Relaxed structures from a DFT study of the reaction In(CH3)3(g) → In(CH3)2* + CH3* (dissociative adsorption) at two atoms of one trimer (bare As and bare As) on clean GaAs(111)B-2×2

They can include metastable forms and reference structures, such as a clean host or a free molecule. Learned potentials proposed many of the starting structures, and made any amorphous part.

A slab (As48C3Ga36H27In), relaxed in r2SCAN+rVV10 with the first 45 atoms held:
115
Lattice="13.834 0 0 6.917 11.9806 0 0 0 30" pbc="T T F"
H 3.171 0.087 6
H 5.406 1.204 6
H 12.173 2.704 6
H 10.088 4.08 6
H 12.323 5.197 6
H 5.256 6.697 6
H 17.005 8.073 6
H 5.406 9.191 6
H 12.173 10.691 6
As 4.611 0 6.51
As 11.528 3.994 6.51
As 4.611 7.987 6.51
H 11.528 0 7.4
H 1.153 1.997 7.4
H 8.07 1.997 7.4
H 4.611 3.994 7.4
H 8.07 5.99 7.4
H 14.987 5.99 7.4
H 11.528 7.987 7.4
H 8.07 9.984 7.4
H 14.987 9.984 7.4
Ga 4.611 0 8.97
Ga 11.528 0 8.97
Ga 1.153 1.997 8.97
Ga 8.07 1.997 8.97
Ga 4.611 3.994 8.97
Ga 11.528 3.994 8.97
Ga 8.07 5.99 8.97
Ga 14.987 5.99 8.97
Ga 4.611 7.987 8.97
Ga 11.528 7.987 8.97
Ga 8.07 9.984 8.97
Ga 14.987 9.984 8.97
As 0 0 9.785
As 6.917 0 9.785
As 3.458 1.997 9.785
As 10.375 1.997 9.785
As 6.917 3.994 9.785
As 13.834 3.994 9.785
As 3.459 5.99 9.785
As 10.376 5.99 9.785
As 6.917 7.987 9.785
As 13.834 7.987 9.785
As 10.376 9.984 9.785
As 17.293 9.984 9.785
Ga 13.785 0.002 12.197
Ga 3.497 2.021 12.225
Ga 10.42 1.977 12.224
Ga 6.864 3.994 12.199
Ga 3.498 5.969 12.226
Ga 10.421 6.013 12.225
Ga 13.784 7.987 12.199
Ga 10.417 9.965 12.225
Ga 17.333 10.004 12.223
Ga 6.894 0 12.269
Ga 13.817 3.995 12.272
Ga 6.896 7.987 12.269
As 2.3 0.002 12.84
As 9.216 3.995 12.831
As 16.133 7.986 12.84
As 9.229 0.002 13.069
As 5.767 2.005 13.127
As 12.69 1.989 13.13
As 2.313 3.994 13.089
As 5.77 5.981 13.129
As 12.691 5.999 13.136
As 9.231 7.986 13.075
As 5.772 9.995 13.12
As 12.688 9.974 13.129
Ga 2.306 0.004 15.198
Ga 9.219 3.996 15.186
Ga 16.14 7.985 15.198
Ga 9.402 -0.001 15.565
Ga 12.599 1.825 15.613
Ga 5.665 2.15 15.609
Ga 2.483 3.995 15.597
Ga 5.67 5.834 15.612
Ga 12.607 6.159 15.623
Ga 9.408 7.994 15.576
Ga 12.596 9.83 15.613
Ga 19.507 10.141 15.598
As 1.198 1.922 16.204
As 8.104 2.067 16.163
As 11.453 3.99 16.165
As 8.112 5.923 16.178
As 15.041 6.067 16.214
As 18.368 7.994 16.175
As 15.035 9.918 16.176
As 8.111 10.054 16.171
As 11.444 11.975 16.191
As 4.605 3.992 16.77
As 11.519 7.992 16.769
As 18.429 11.974 16.757
As 1.593 1.214 18.522
As 8.472 2.742 18.483
As 10.611 3.984 18.454
As 8.473 5.233 18.501
As 15.468 6.778 18.53
As 17.612 8.037 18.497
As 15.461 9.268 18.498
As 8.504 10.708 18.496
As 10.656 11.945 18.508
H 13.938 3.952 19.042
H 12.609 0.413 19.789
C 13.804 4.095 20.119
H 10.897 0.537 20.223
H 13.621 5.153 20.309
C 11.912 0.793 20.534
H 14.733 3.805 20.613
In 12.088 2.941 20.829
H 12.109 0.294 21.486
H 10.65 4.993 22.001
H 9.68 3.507 22.06
C 10.683 3.918 22.18
H 10.989 3.753 23.215

A slab (As48C3Ga36H27In), relaxed in r2SCAN+rVV10 with the first 45 atoms held:
115
Lattice="13.834 0 0 6.917 11.9806 0 0 0 30" pbc="T T F"
H 3.171 0.087 6
H 5.406 1.204 6
H 12.173 2.704 6
H 10.088 4.08 6
H 12.323 5.197 6
H 5.256 6.697 6
H 17.005 8.073 6
H 5.406 9.191 6
H 12.173 10.691 6
As 4.611 0 6.51
As 11.528 3.994 6.51
As 4.611 7.987 6.51
H 11.528 0 7.4
H 1.153 1.997 7.4
H 8.07 1.997 7.4
H 4.611 3.994 7.4
H 8.07 5.99 7.4
H 14.987 5.99 7.4
H 11.528 7.987 7.4
H 8.07 9.984 7.4
H 14.987 9.984 7.4
Ga 4.611 0 8.97
Ga 11.528 0 8.97
Ga 1.153 1.997 8.97
Ga 8.07 1.997 8.97
Ga 4.611 3.994 8.97
Ga 11.528 3.994 8.97
Ga 8.07 5.99 8.97
Ga 14.987 5.99 8.97
Ga 4.611 7.987 8.97
Ga 11.528 7.987 8.97
Ga 8.07 9.984 8.97
Ga 14.987 9.984 8.97
As 0 0 9.785
As 6.917 0 9.785
As 3.458 1.997 9.785
As 10.375 1.997 9.785
As 6.917 3.994 9.785
As 13.834 3.994 9.785
As 3.459 5.99 9.785
As 10.376 5.99 9.785
As 6.917 7.987 9.785
As 13.834 7.987 9.785
As 10.376 9.984 9.785
As 17.293 9.984 9.785
Ga 13.785 0 12.198
Ga 3.5 2.018 12.226
Ga 10.414 1.976 12.223
Ga 6.861 3.992 12.201
Ga 3.499 5.971 12.226
Ga 10.418 6.014 12.223
Ga 13.782 7.993 12.199
Ga 10.418 9.964 12.226
Ga 17.332 10.004 12.221
Ga 6.892 -0.001 12.271
Ga 13.815 3.997 12.268
Ga 6.896 7.986 12.269
As 2.302 0.001 12.839
As 9.214 3.996 12.831
As 16.132 7.989 12.841
As 5.769 2.003 13.14
As 12.687 1.99 13.117
As 2.314 3.994 13.08
As 5.77 5.981 13.134
As 12.69 6.003 13.124
As 9.229 7.987 13.077
As 5.768 9.991 13.118
As 12.686 9.977 13.138
As 16.144 11.979 13.073
Ga 2.309 0.001 15.198
Ga 9.225 3.998 15.186
Ga 16.138 7.991 15.199
Ga 12.596 1.84 15.594
Ga 5.656 2.148 15.63
Ga 2.481 3.996 15.584
Ga 5.667 5.836 15.619
Ga 12.599 6.156 15.604
Ga 9.404 7.989 15.577
Ga 12.587 9.834 15.626
Ga 19.506 10.136 15.596
Ga 16.33 11.966 15.573
As 1.189 1.925 16.175
As 8.116 2.058 16.158
As 11.455 4.001 16.163
As 8.113 5.918 16.187
As 15.032 6.065 16.185
As 18.359 7.99 16.192
As 15.027 9.914 16.195
As 8.101 10.052 16.163
As 11.432 11.976 16.228
As 11.527 0 16.749
As 4.595 3.997 16.774
As 11.516 7.984 16.766
As 8.561 2.773 18.449
As 1.534 1.232 18.497
As 10.702 4.012 18.484
As 8.543 5.252 18.508
As 15.43 6.74 18.506
As 17.577 7.991 18.513
As 15.424 9.227 18.516
As 8.438 10.73 18.487
As 10.598 11.959 18.541
H 13.736 11.871 19.217
H 17.462 11.448 19.662
C 6.761 0.179 20.27
H 5.949 0.897 20.39
C 10.528 0.015 20.605
H 11.374 0.704 20.624
H 13.44 11.264 20.847
In 8.651 1.079 20.897
H 17.572 11.276 21.418
H 7.756 3.494 21.916
H 9.532 3.466 21.97
C 8.628 2.876 22.135
H 8.596 2.603 23.192

A slab (As48C3Ga36H27In), relaxed in r2SCAN+rVV10 with the first 45 atoms held:
115
Lattice="13.834 0 0 6.917 11.9806 0 0 0 30" pbc="T T F"
H 3.171 0.087 6
H 5.406 1.204 6
H 12.173 2.704 6
H 10.088 4.08 6
H 12.323 5.197 6
H 5.256 6.697 6
H 17.005 8.073 6
H 5.406 9.191 6
H 12.173 10.691 6
As 4.611 0 6.51
As 11.528 3.994 6.51
As 4.611 7.987 6.51
H 11.528 0 7.4
H 1.153 1.997 7.4
H 8.07 1.997 7.4
H 4.611 3.994 7.4
H 8.07 5.99 7.4
H 14.987 5.99 7.4
H 11.528 7.987 7.4
H 8.07 9.984 7.4
H 14.987 9.984 7.4
Ga 4.611 0 8.97
Ga 11.528 0 8.97
Ga 1.153 1.997 8.97
Ga 8.07 1.997 8.97
Ga 4.611 3.994 8.97
Ga 11.528 3.994 8.97
Ga 8.07 5.99 8.97
Ga 14.987 5.99 8.97
Ga 4.611 7.987 8.97
Ga 11.528 7.987 8.97
Ga 8.07 9.984 8.97
Ga 14.987 9.984 8.97
As 0 0 9.785
As 6.917 0 9.785
As 3.458 1.997 9.785
As 10.375 1.997 9.785
As 6.917 3.994 9.785
As 13.834 3.994 9.785
As 3.459 5.99 9.785
As 10.376 5.99 9.785
As 6.917 7.987 9.785
As 13.834 7.987 9.785
As 10.376 9.984 9.785
As 17.293 9.984 9.785
Ga 13.783 0 12.2
Ga 3.499 2.018 12.223
Ga 10.417 1.975 12.225
Ga 6.866 3.995 12.199
Ga 3.5 5.971 12.224
Ga 10.418 6.013 12.224
Ga 13.784 7.986 12.2
Ga 10.419 9.963 12.224
Ga 17.334 10.006 12.225
Ga 13.814 3.994 12.27
Ga 6.897 7.988 12.27
Ga 13.814 11.979 12.27
As 2.3 -0.001 12.834
As 9.218 3.995 12.833
As 16.134 7.988 12.84
As 9.23 0 13.081
As 5.77 2.005 13.124
As 12.688 1.989 13.13
As 2.314 3.994 13.075
As 5.77 5.982 13.128
As 12.688 5.998 13.132
As 9.231 7.988 13.077
As 5.771 9.992 13.129
As 12.689 9.973 13.13
Ga 2.308 0 15.191
Ga 9.222 3.995 15.19
Ga 16.139 7.989 15.198
Ga 12.599 1.836 15.612
Ga 5.669 2.151 15.603
Ga 2.487 3.993 15.575
Ga 5.669 5.834 15.611
Ga 12.593 6.145 15.616
Ga 9.407 7.994 15.578
Ga 12.597 9.825 15.613
Ga 19.512 10.134 15.612
Ga 16.322 11.978 15.585
As 1.203 1.926 16.18
As 8.108 2.069 16.17
As 11.442 3.987 16.191
As 8.112 5.925 16.171
As 15.032 6.058 16.179
As 18.359 7.987 16.195
As 15.031 9.911 16.193
As 8.116 10.059 16.185
As 11.448 11.976 16.18
As 4.601 3.99 16.762
As 11.52 7.986 16.766
As 18.443 11.977 16.758
As 1.612 1.252 18.501
As 8.45 2.77 18.489
As 10.626 4.014 18.502
As 8.471 5.252 18.495
As 15.426 6.73 18.501
As 17.571 7.984 18.514
As 15.417 9.218 18.515
As 8.517 10.745 18.504
As 10.672 11.979 18.499
H 16.991 11.933 19.441
C 9.871 0.098 20.505
H 13.224 3.004 20.566
H 8.795 0.06 20.672
H 13.384 1.289 20.98
H 17.263 11.256 21.046
In 10.717 2.005 21.127
C 12.879 2.218 21.241
H 8.422 3.484 21.66
H 9.833 4.563 21.731
C 9.46 3.569 21.982
H 13.167 2.504 22.255
H 9.485 3.471 23.071

A slab (As48C3Ga36H27In), relaxed in r2SCAN+rVV10 with the first 45 atoms held:
115
Lattice="13.834 0 0 6.917 11.9806 0 0 0 30" pbc="T T F"
H 3.171 0.087 6
H 5.406 1.204 6
H 12.173 2.704 6
H 10.088 4.08 6
H 12.323 5.197 6
H 5.256 6.697 6
H 17.005 8.073 6
H 5.406 9.191 6
H 12.173 10.691 6
As 4.611 0 6.51
As 11.528 3.994 6.51
As 4.611 7.987 6.51
H 11.528 0 7.4
H 1.153 1.997 7.4
H 8.07 1.997 7.4
H 4.611 3.994 7.4
H 8.07 5.99 7.4
H 14.987 5.99 7.4
H 11.528 7.987 7.4
H 8.07 9.984 7.4
H 14.987 9.984 7.4
Ga 4.611 0 8.97
Ga 11.528 0 8.97
Ga 1.153 1.997 8.97
Ga 8.07 1.997 8.97
Ga 4.611 3.994 8.97
Ga 11.528 3.994 8.97
Ga 8.07 5.99 8.97
Ga 14.987 5.99 8.97
Ga 4.611 7.987 8.97
Ga 11.528 7.987 8.97
Ga 8.07 9.984 8.97
Ga 14.987 9.984 8.97
As 0 0 9.785
As 6.917 0 9.785
As 3.458 1.997 9.785
As 10.375 1.997 9.785
As 6.917 3.994 9.785
As 13.834 3.994 9.785
As 3.459 5.99 9.785
As 10.376 5.99 9.785
As 6.917 7.987 9.785
As 13.834 7.987 9.785
As 10.376 9.984 9.785
As 17.293 9.984 9.785
Ga 3.49 2.014 12.211
Ga 10.406 1.979 12.231
Ga 6.88 3.996 12.204
Ga 3.516 5.971 12.227
Ga 10.401 5.993 12.235
Ga 13.792 7.993 12.194
Ga 10.416 9.953 12.226
Ga 17.329 10.018 12.23
Ga 20.7 11.977 12.196
Ga 6.898 0.006 12.265
Ga 13.813 3.996 12.26
Ga 6.894 7.984 12.271
As 16.142 7.989 12.834
As 9.216 11.973 12.829
As 9.215 3.98 12.915
As 9.221 0.009 13.106
As 5.754 2.007 13.09
As 12.689 1.99 13.111
As 2.31 3.995 13.052
As 12.69 6.006 13.102
As 9.224 7.978 13.086
As 5.77 9.992 13.125
As 12.691 9.979 13.118
As 5.786 5.98 13.151
Ga 16.163 7.989 15.19
Ga 9.233 11.966 15.185
Ga 9.212 3.958 15.299
Ga 2.504 3.992 15.538
Ga 9.39 0.011 15.628
Ga 12.625 1.839 15.586
Ga 5.685 2.147 15.55
Ga 5.693 5.823 15.647
Ga 12.628 6.176 15.568
Ga 9.399 7.976 15.589
Ga 12.603 9.851 15.594
Ga 19.517 10.146 15.605
As 4.533 0.008 16.173
As 1.218 1.923 16.158
As 11.525 4.016 16.156
As 15.055 6.056 16.159
As 18.381 7.993 16.194
As 15.037 9.901 16.185
As 8.117 10.052 16.183
As 8.045 2.037 16.275
As 8.14 5.911 16.284
As 11.542 0.018 16.748
As 4.595 3.967 16.744
As 11.535 8.004 16.723
As 3.753 0.012 18.491
As 1.603 1.254 18.48
As 7.572 2.863 18.545
As 10.869 4.067 18.488
As 15.469 6.71 18.481
As 17.582 8.007 18.507
As 15.398 9.191 18.502
As 8.515 10.749 18.497
As 8.599 5.112 18.572
H 12.087 6.304 18.861
H 13.119 4.897 19.253
C 12.118 5.323 19.332
H 17.055 11.468 19.36
In 9.636 2.09 20.106
C 10.378 0.068 20.247
H 11.462 0.085 20.369
H 11.837 5.397 20.383
H 16.845 11.582 21.125
H 9.379 4.432 21.605
C 9.707 3.42 21.84
H 10.726 3.454 22.23
H 9.057 3.017 22.619

A slab (As48C3Ga36H27In), relaxed in r2SCAN+rVV10 with the first 45 atoms held:
115
Lattice="13.834 0 0 6.917 11.9806 0 0 0 30" pbc="T T F"
H 3.171 0.087 6
H 5.406 1.204 6
H 12.173 2.704 6
H 10.088 4.08 6
H 12.323 5.197 6
H 5.256 6.697 6
H 17.005 8.073 6
H 5.406 9.191 6
H 12.173 10.691 6
As 4.611 0 6.51
As 11.528 3.994 6.51
As 4.611 7.987 6.51
H 11.528 0 7.4
H 1.153 1.997 7.4
H 8.07 1.997 7.4
H 4.611 3.994 7.4
H 8.07 5.99 7.4
H 14.987 5.99 7.4
H 11.528 7.987 7.4
H 8.07 9.984 7.4
H 14.987 9.984 7.4
Ga 4.611 0 8.97
Ga 11.528 0 8.97
Ga 1.153 1.997 8.97
Ga 8.07 1.997 8.97
Ga 4.611 3.994 8.97
Ga 11.528 3.994 8.97
Ga 8.07 5.99 8.97
Ga 14.987 5.99 8.97
Ga 4.611 7.987 8.97
Ga 11.528 7.987 8.97
Ga 8.07 9.984 8.97
Ga 14.987 9.984 8.97
As 0 0 9.785
As 6.917 0 9.785
As 3.458 1.997 9.785
As 10.375 1.997 9.785
As 6.917 3.994 9.785
As 13.834 3.994 9.785
As 3.459 5.99 9.785
As 10.376 5.99 9.785
As 6.917 7.987 9.785
As 13.834 7.987 9.785
As 10.376 9.984 9.785
As 17.293 9.984 9.785
Ga 13.773 0.011 12.204
Ga 3.49 2.012 12.219
Ga 10.418 1.986 12.231
Ga 6.89 3.998 12.209
Ga 3.509 5.965 12.226
Ga 10.409 6 12.23
Ga 13.791 7.993 12.188
Ga 10.407 9.95 12.227
Ga 17.336 10.002 12.221
Ga 6.893 0.001 12.259
Ga 13.807 3.994 12.265
Ga 6.898 7.987 12.271
As 16.14 7.983 12.83
As 9.21 11.973 12.834
As 9.229 3.987 12.914
As 9.227 -0.001 13.057
As 5.762 2.006 13.102
As 2.306 3.991 13.066
As 5.781 5.981 13.139
As 12.694 6.013 13.091
As 9.223 7.973 13.099
As 5.77 9.992 13.125
As 12.687 9.977 13.105
As 12.683 1.999 13.156
Ga 16.149 7.972 15.185
Ga 9.212 11.961 15.191
Ga 9.263 3.985 15.298
Ga 16.304 11.952 15.549
Ga 5.629 2.136 15.568
Ga 2.458 3.996 15.562
Ga 5.687 5.831 15.625
Ga 12.591 6.133 15.553
Ga 9.402 7.966 15.612
Ga 12.585 9.81 15.574
Ga 19.497 10.134 15.604
Ga 12.589 1.855 15.657
As 8.053 2.01 16.144
As 1.203 1.912 16.185
As 15.02 6.063 16.168
As 18.362 7.981 16.194
As 15.022 9.893 16.156
As 8.097 10.042 16.184
As 11.436 11.955 16.17
As 11.507 4.034 16.282
As 8.109 5.89 16.284
As 4.576 3.986 16.723
As 11.541 7.978 16.745
As 18.406 11.969 16.744
As 1.632 1.242 18.502
As 8.342 2.6 18.478
As 15.406 6.746 18.489
As 17.559 7.991 18.506
As 15.408 9.231 18.479
As 8.483 10.737 18.5
As 10.661 11.924 18.489
As 11.036 4.851 18.554
As 8.576 5.092 18.572
H 5.79 2.641 18.834
H 6.513 1.061 19.265
C 6.629 2.145 19.321
H 12.661 0.908 19.385
In 10.664 2.669 20.101
C 12.002 0.98 20.246
H 11.414 0.064 20.312
H 6.694 2.45 20.366
H 12.595 1.09 21.155
H 8.758 4.069 21.582
C 9.489 3.301 21.833
H 8.972 2.44 22.26
H 10.166 3.704 22.588

A slab (As48C3Ga36H27In), relaxed in r2SCAN+rVV10 with the first 45 atoms held:
115
Lattice="13.834 0 0 6.917 11.9806 0 0 0 30" pbc="T T F"
H 3.171 0.087 6
H 5.406 1.204 6
H 12.173 2.704 6
H 10.088 4.08 6
H 12.323 5.197 6
H 5.256 6.697 6
H 17.005 8.073 6
H 5.406 9.191 6
H 12.173 10.691 6
As 4.611 0 6.51
As 11.528 3.994 6.51
As 4.611 7.987 6.51
H 11.528 0 7.4
H 1.153 1.997 7.4
H 8.07 1.997 7.4
H 4.611 3.994 7.4
H 8.07 5.99 7.4
H 14.987 5.99 7.4
H 11.528 7.987 7.4
H 8.07 9.984 7.4
H 14.987 9.984 7.4
Ga 4.611 0 8.97
Ga 11.528 0 8.97
Ga 1.153 1.997 8.97
Ga 8.07 1.997 8.97
Ga 4.611 3.994 8.97
Ga 11.528 3.994 8.97
Ga 8.07 5.99 8.97
Ga 14.987 5.99 8.97
Ga 4.611 7.987 8.97
Ga 11.528 7.987 8.97
Ga 8.07 9.984 8.97
Ga 14.987 9.984 8.97
As 0 0 9.785
As 6.917 0 9.785
As 3.458 1.997 9.785
As 10.375 1.997 9.785
As 6.917 3.994 9.785
As 13.834 3.994 9.785
As 3.459 5.99 9.785
As 10.376 5.99 9.785
As 6.917 7.987 9.785
As 13.834 7.987 9.785
As 10.376 9.984 9.785
As 17.293 9.984 9.785
Ga 3.489 2.014 12.212
Ga 10.408 1.979 12.23
Ga 6.881 3.996 12.204
Ga 3.516 5.971 12.227
Ga 10.402 5.994 12.234
Ga 13.792 7.993 12.194
Ga 10.416 9.954 12.225
Ga 17.33 10.017 12.229
Ga 20.7 11.978 12.196
Ga 6.898 0.005 12.264
Ga 13.814 3.996 12.261
Ga 6.894 7.985 12.271
As 16.143 7.988 12.834
As 9.215 11.973 12.831
As 9.217 3.98 12.913
As 9.222 0.008 13.102
As 5.754 2.007 13.09
As 12.689 1.989 13.113
As 2.31 3.995 13.055
As 12.691 6.006 13.103
As 9.224 7.977 13.086
As 5.77 9.993 13.126
As 12.691 9.979 13.117
As 5.786 5.98 13.152
Ga 16.165 7.988 15.19
Ga 9.233 11.966 15.186
Ga 9.215 3.957 15.297
Ga 5.685 2.145 15.55
Ga 2.504 3.991 15.543
Ga 9.389 0.01 15.62
Ga 12.625 1.835 15.589
Ga 5.694 5.821 15.648
Ga 12.629 6.177 15.569
Ga 9.397 7.976 15.589
Ga 12.602 9.851 15.592
Ga 19.516 10.145 15.606
As 4.533 0.007 16.174
As 1.218 1.922 16.161
As 11.527 4.015 16.157
As 15.056 6.058 16.164
As 18.382 7.993 16.195
As 15.036 9.901 16.18
As 8.117 10.052 16.186
As 8.047 2.034 16.266
As 8.14 5.907 16.283
As 11.537 0.016 16.748
As 4.597 3.965 16.746
As 11.534 8.005 16.721
As 3.754 0.01 18.493
As 1.605 1.254 18.484
As 7.592 2.844 18.543
As 10.875 4.08 18.489
As 15.468 6.72 18.485
As 17.583 8.015 18.508
As 15.4 9.202 18.498
As 8.516 10.748 18.5
As 8.597 5.107 18.572
H 12.133 6.305 18.817
H 13.124 4.888 19.275
C 12.132 5.339 19.32
H 17.105 11.436 19.495
In 9.668 2.099 20.105
H 11.616 0.207 20.216
C 10.53 0.126 20.279
H 11.83 5.454 20.36
H 17.173 11.703 21.255
H 9.503 4.488 21.538
C 9.612 3.443 21.829
H 10.522 3.33 22.419
H 8.758 3.175 22.454
